Relaxed crystal structures

Pb4Sb2Te2S5 (R-3m), relaxed in r2SCAN+rVV10:
{"group": "R-3m", "cell": {"a": 4.183, "c": 71.18}, "sites": [["Pb", "6c", 0, 0, 0.0727], ["Pb", "6c", 0, 0, 0.3091], ["Sb", "6c", 0, 0, 0.4535], ["Te", "6c", 0, 0, 0.1444], ["S", "3a", 0, 0, 0], ["S", "6c", 0, 0, 0.2367], ["S", "6c", 0, 0, 0.3818]]}

Pb4Sb2Te7 (R-3m), relaxed in r2SCAN+rVV10:
{"group": "R-3m", "cell": {"a": 4.465, "c": 76.036}, "sites": [["Pb", "6c", 0, 0, 0.0764], ["Pb", "6c", 0, 0, 0.3079], ["Sb", "6c", 0, 0, 0.4602], ["Te", "6c", 0, 0, 0.1477], ["Te", "3a", 0, 0, 0], ["Te", "6c", 0, 0, 0.2316], ["Te", "6c", 0, 0, 0.3841]]}
